Relaxed crystal structures

AgHg2BSe4 (Pmn21), relaxed in r2SCAN+rVV10:
{"group": "Pmn2_1", "cell": {"a": 8.097, "b": 6.945, "c": 6.719}, "sites": [["Hg", "4b", 0.2394, 0.2052, 0.99], ["Ag", "2a", 0, 0.3491, 0.4465], ["B", "2a", 0, 0.6895, 0.9621], ["Se", "2a", 0, 0.4169, 0.8392], ["Se", "2a", 0, 0.6883, 0.2701], ["Se", "4b", 0.286, 0.1724, 0.3733]]}

AgMgInSe3 (P-4), relaxed in r2SCAN+rVV10:
{"group": "P-4", "cell": {"a": 6.069, "c": 17.604}, "sites": [["Mg", "1a", 0, 0, 0], ["Mg", "1c", 0.5, 0.5, 0], ["Mg", "2g", 0, 0.5, 0.4981], ["Ag", "2g", 0, 0.5, 0.8411], ["Ag", "2e", 0, 0, 0.3349], ["In", "2g", 0, 0.5, 0.1689], ["In", "2f", 0.5, 0.5, 0.3347], ["Se", "4h", 0.2398, 0.2578, 0.0798], ["Se", "4h", 0.2547, 0.7507, 0.2498], ["Se", "4h", 0.2546, 0.2491, 0.4197]]}
